Relaxed structures from a DFT study of hexafluorobutadiene adsorbed on Si(110), with one H on each top Si atom

They can include metastable forms and reference structures, such as a clean host or a free molecule. Learned potentials proposed many of the starting structures, and made any amorphous part.

A slab (C4F6H24Si60), relaxed in r2SCAN+rVV10 with the first 24 atoms held:
94
Lattice="11.531 0 0 0 10.8715 0 0 0 31" pbc="T T F"
H 0 0.874 5
H 3.844 0.874 5
H 7.687 0.874 5
H 1.922 3.203 5
H 5.766 3.203 5
H 9.609 3.203 5
H 0 6.309 5
H 3.844 6.309 5
H 7.687 6.309 5
H 1.922 8.639 5
H 5.766 8.639 5
H 9.609 8.639 5
Si 0 0 6.214
Si 3.844 0 6.214
Si 7.687 0 6.214
Si 1.922 4.077 6.214
Si 5.766 4.077 6.214
Si 9.609 4.077 6.214
Si 0 5.436 6.214
Si 3.844 5.436 6.214
Si 7.687 5.436 6.214
Si 1.922 9.513 6.214
Si 5.766 9.513 6.214
Si 9.609 9.513 6.214
Si 3.844 1.359 8.129
Si 7.686 1.359 8.129
Si 11.53 1.359 8.128
Si 1.921 2.716 8.125
Si 5.765 2.718 8.13
Si 9.608 2.718 8.129
Si -0.001 6.796 8.129
Si 3.844 6.796 8.126
Si 7.687 6.795 8.128
Si 1.921 8.154 8.129
Si 5.766 8.154 8.129
Si 9.608 8.154 8.129
Si 11.529 -0.001 10.047
Si 1.92 4.077 10.041
Si 9.608 4.076 10.049
Si 3.843 5.435 10.041
Si 7.686 5.436 10.047
Si 11.529 5.436 10.047
Si 1.921 9.515 10.049
Si 5.765 9.513 10.049
Si 9.607 9.514 10.049
Si 3.844 0.001 10.05
Si 7.685 0.003 10.051
Si 5.765 4.076 10.051
Si 3.845 1.36 11.971
Si 7.683 1.361 11.973
Si 11.529 1.357 11.967
Si 1.92 2.715 11.956
Si 5.764 2.727 11.98
Si 9.607 2.717 11.969
Si 3.841 6.795 11.956
Si 7.686 6.793 11.967
Si 11.529 6.795 11.967
Si 1.92 8.154 11.967
Si 5.764 8.153 11.968
Si 9.607 8.154 11.968
Si 1.917 4.085 13.86
Si 5.763 4.098 13.895
Si 9.606 4.084 13.879
Si 3.834 5.432 13.866
Si 7.69 5.434 13.883
Si 11.527 5.427 13.877
Si 1.922 9.52 13.88
Si 5.763 9.517 13.882
Si 9.608 9.521 13.88
Si 0 10.863 13.88
Si 3.843 10.863 13.883
Si 7.684 10.861 13.882
H 0.001 0.866 15.092
H 3.842 0.865 15.098
H 7.683 0.862 15.096
H 1.922 3.189 15.056
H 5.753 3.222 15.107
H 9.608 3.212 15.093
H 0.002 6.302 15.089
H 3.796 6.332 15.058
H 7.713 6.323 15.083
H 1.922 8.645 15.095
H 5.762 8.638 15.092
H 9.61 8.647 15.093
F 5.786 5.82 16.931
F 1.826 5.158 17.154
C 2.695 4.254 17.543
C 4.625 5.787 17.619
C 3.992 4.503 17.736
F 2.136 3.091 17.758
F 4.716 8.101 17.884
F 4.786 3.473 18.089
C 4.159 6.938 18.106
F 3.075 7.041 18.837

A slab (C4F6H24Si60), relaxed in r2SCAN+rVV10 with the first 24 atoms held:
94
Lattice="11.531 0 0 0 10.8715 0 0 0 31" pbc="T T F"
H 0 0.874 5
H 3.844 0.874 5
H 7.687 0.874 5
H 1.922 3.203 5
H 5.766 3.203 5
H 9.609 3.203 5
H 0 6.309 5
H 3.844 6.309 5
H 7.687 6.309 5
H 1.922 8.639 5
H 5.766 8.639 5
H 9.609 8.639 5
Si 0 0 6.214
Si 3.844 0 6.214
Si 7.687 0 6.214
Si 1.922 4.077 6.214
Si 5.766 4.077 6.214
Si 9.609 4.077 6.214
Si 0 5.436 6.214
Si 3.844 5.436 6.214
Si 7.687 5.436 6.214
Si 1.922 9.513 6.214
Si 5.766 9.513 6.214
Si 9.609 9.513 6.214
Si 0 1.359 8.129
Si 3.845 1.358 8.129
Si 7.687 1.359 8.129
Si 1.923 2.717 8.129
Si 5.766 2.718 8.129
Si 9.609 2.716 8.125
Si 0.001 6.797 8.127
Si 3.844 6.795 8.129
Si 7.687 6.795 8.13
Si 1.923 8.154 8.128
Si 5.766 8.154 8.129
Si 9.609 8.154 8.129
Si 3.845 -0.001 10.049
Si 7.688 -0.001 10.048
Si 1.923 4.077 10.047
Si 5.766 4.078 10.047
Si 9.61 4.079 10.038
Si 0.001 5.437 10.043
Si 3.844 5.438 10.049
Si 1.923 9.512 10.048
Si 0 10.87 10.049
Si 7.688 5.437 10.052
Si 5.767 9.511 10.05
Si 9.609 9.511 10.051
Si 0.002 1.359 11.968
Si 3.843 1.359 11.968
Si 7.689 1.361 11.964
Si 1.923 2.721 11.969
Si 5.765 2.718 11.965
Si 9.612 2.719 11.951
Si 0.001 6.792 11.964
Si 3.843 6.797 11.969
Si 7.689 6.79 11.98
Si 1.92 8.156 11.969
Si 5.768 8.153 11.972
Si 9.61 8.151 11.972
Si 1.923 4.084 13.883
Si 5.759 4.08 13.878
Si 9.617 4.079 13.862
Si 0.004 5.429 13.876
Si 3.843 5.43 13.878
Si 7.689 5.412 13.89
Si 1.921 9.524 13.881
Si 5.767 9.524 13.881
Si 9.612 9.521 13.882
Si -0.001 10.868 13.883
Si 3.844 10.865 13.88
Si 7.691 10.865 13.875
H 9.632 3.166 15.043
H 3.844 0.868 15.093
H 7.691 0.872 15.085
H 11.527 0.872 15.097
H 1.927 3.207 15.093
H 5.737 3.197 15.082
H 3.847 6.302 15.092
H 7.698 6.279 15.111
H 11.529 6.322 15.072
H 1.92 8.649 15.094
H 9.608 8.649 15.098
H 5.771 8.652 15.096
F 7.645 2.998 16.978
F 11.461 4.25 17.062
F 9.962 6.476 17.388
C 8.569 2.345 17.641
C 10.229 4.168 17.606
C 9.543 5.299 17.78
C 9.771 2.845 17.931
F 8.162 1.159 18.017
F 8.362 5.358 18.345
F 10.645 2.053 18.582

A slab (C4F6H24Si60), relaxed in r2SCAN+rVV10 with the first 24 atoms held:
94
Lattice="11.531 0 0 0 10.8715 0 0 0 31" pbc="T T F"
H 0 0.874 5
H 3.844 0.874 5
H 7.687 0.874 5
H 1.922 3.203 5
H 5.766 3.203 5
H 9.609 3.203 5
H 0 6.309 5
H 3.844 6.309 5
H 7.687 6.309 5
H 1.922 8.639 5
H 5.766 8.639 5
H 9.609 8.639 5
Si 0 0 6.214
Si 3.844 0 6.214
Si 7.687 0 6.214
Si 1.922 4.077 6.214
Si 5.766 4.077 6.214
Si 9.609 4.077 6.214
Si 0 5.436 6.214
Si 3.844 5.436 6.214
Si 7.687 5.436 6.214
Si 1.922 9.513 6.214
Si 5.766 9.513 6.214
Si 9.609 9.513 6.214
Si 0 1.36 8.129
Si 3.844 1.36 8.129
Si 7.688 1.36 8.128
Si 1.922 2.718 8.13
Si 5.766 2.718 8.129
Si 9.609 2.718 8.128
Si 0 6.795 8.128
Si 3.844 6.795 8.127
Si 7.688 6.795 8.129
Si 1.922 8.154 8.128
Si 5.766 8.154 8.128
Si 9.61 8.155 8.13
Si 3.843 0.003 10.049
Si 7.688 0.001 10.048
Si 5.766 4.075 10.049
Si 9.609 4.075 10.048
Si 0 5.434 10.045
Si 3.844 5.434 10.043
Si 7.688 5.434 10.048
Si 1.922 9.515 10.045
Si 5.766 9.516 10.044
Si 9.61 9.515 10.049
Si 0.001 0.004 10.051
Si 1.922 4.075 10.052
Si 0.003 1.363 11.973
Si 3.842 1.358 11.973
Si 7.688 1.357 11.97
Si 1.924 2.727 11.982
Si 5.766 2.716 11.97
Si 9.609 2.718 11.97
Si -0.001 6.793 11.962
Si 3.845 6.795 11.959
Si 7.688 6.795 11.967
Si 1.922 8.152 11.96
Si 5.766 8.154 11.959
Si 9.61 8.154 11.967
Si 1.924 4.102 13.895
Si 5.767 4.086 13.878
Si 9.61 4.088 13.879
Si 3.852 5.436 13.873
Si 7.688 5.429 13.88
Si 11.528 5.437 13.878
Si 1.919 9.517 13.87
Si 5.766 9.516 13.871
Si 9.61 9.517 13.881
Si -0.001 10.862 13.88
Si 3.843 10.858 13.883
Si 7.688 10.859 13.88
H 0.006 0.858 15.098
H 3.842 0.861 15.094
H 7.683 0.859 15.095
H 1.926 3.228 15.107
H 5.762 3.216 15.094
H 9.612 3.216 15.093
H 3.881 6.334 15.068
H 7.685 6.304 15.093
H 11.506 6.327 15.077
H 1.912 8.63 15.076
H 5.776 8.622 15.07
H 9.613 8.643 15.094
F 1.972 5.896 17.002
F 3.888 9.466 17.05
F 0.08 7.751 17.5
C 2.309 7.07 17.577
C 4.399 8.389 17.598
C 3.709 7.271 17.831
C 1.33 7.935 17.843
F 5.654 8.551 17.929
F 4.37 6.223 18.36
F 1.512 9.085 18.447

A slab (C4F6H24Si60), relaxed in r2SCAN+rVV10 with the first 24 atoms held:
94
Lattice="11.531 0 0 0 10.8715 0 0 0 31" pbc="T T F"
H 0 0.874 5
H 3.844 0.874 5
H 7.687 0.874 5
H 1.922 3.203 5
H 5.766 3.203 5
H 9.609 3.203 5
H 0 6.309 5
H 3.844 6.309 5
H 7.687 6.309 5
H 1.922 8.639 5
H 5.766 8.639 5
H 9.609 8.639 5
Si 0 0 6.214
Si 3.844 0 6.214
Si 7.687 0 6.214
Si 1.922 4.077 6.214
Si 5.766 4.077 6.214
Si 9.609 4.077 6.214
Si 0 5.436 6.214
Si 3.844 5.436 6.214
Si 7.687 5.436 6.214
Si 1.922 9.513 6.214
Si 5.766 9.513 6.214
Si 9.609 9.513 6.214
Si 0 1.361 8.127
Si 3.845 1.359 8.129
Si 7.687 1.359 8.13
Si 1.923 2.718 8.129
Si 5.766 2.718 8.129
Si 9.608 2.718 8.129
Si 0 6.795 8.127
Si 3.845 6.794 8.13
Si 7.687 6.795 8.13
Si 1.923 8.153 8.126
Si 5.766 8.155 8.13
Si 9.609 8.153 8.127
Si 0 0.001 10.045
Si 1.923 4.075 10.05
Si 9.609 4.075 10.049
Si 0 5.433 10.043
Si 3.845 5.434 10.049
Si 7.687 5.435 10.049
Si 1.923 9.515 10.041
Si 9.609 9.515 10.043
Si 3.844 0.002 10.05
Si 7.687 0.002 10.051
Si 5.766 4.075 10.05
Si 5.766 9.514 10.05
Si 0 1.357 11.967
Si 3.844 1.359 11.973
Si 7.688 1.357 11.976
Si 1.921 2.72 11.974
Si 5.766 2.719 11.974
Si 9.61 2.718 11.972
Si 0.001 6.795 11.958
Si 3.844 6.795 11.968
Si 7.688 6.794 11.969
Si 1.922 8.154 11.956
Si 5.766 8.155 11.971
Si 9.61 8.152 11.957
Si 1.919 4.09 13.885
Si 5.765 4.09 13.883
Si 9.611 4.088 13.882
Si 3.841 5.432 13.883
Si 7.689 5.431 13.883
Si 11.529 5.434 13.871
Si 1.925 9.518 13.865
Si 5.766 9.518 13.885
Si 9.612 9.511 13.87
Si 0.002 10.857 13.875
Si 3.844 10.861 13.884
Si 7.691 10.857 13.886
H 0.009 0.868 15.081
H 3.834 0.86 15.1
H 7.701 0.855 15.102
H 1.913 3.219 15.1
H 5.764 3.216 15.096
H 9.618 3.215 15.096
H 3.839 6.309 15.094
H 7.692 6.306 15.095
H 11.523 6.327 15.069
H 1.923 8.621 15.059
H 5.763 8.642 15.097
H 9.614 8.615 15.067
F 1.231 10.178 17.436
F 10.448 0.612 17.546
F 1.395 6.033 17.468
C 1.369 7.345 17.493
F 10.611 7.343 17.466
F 2.571 7.863 17.527
C 0.226 8.042 17.484
C 0.088 9.476 17.489
C 10.477 10.172 17.546
F 9.276 9.652 17.613
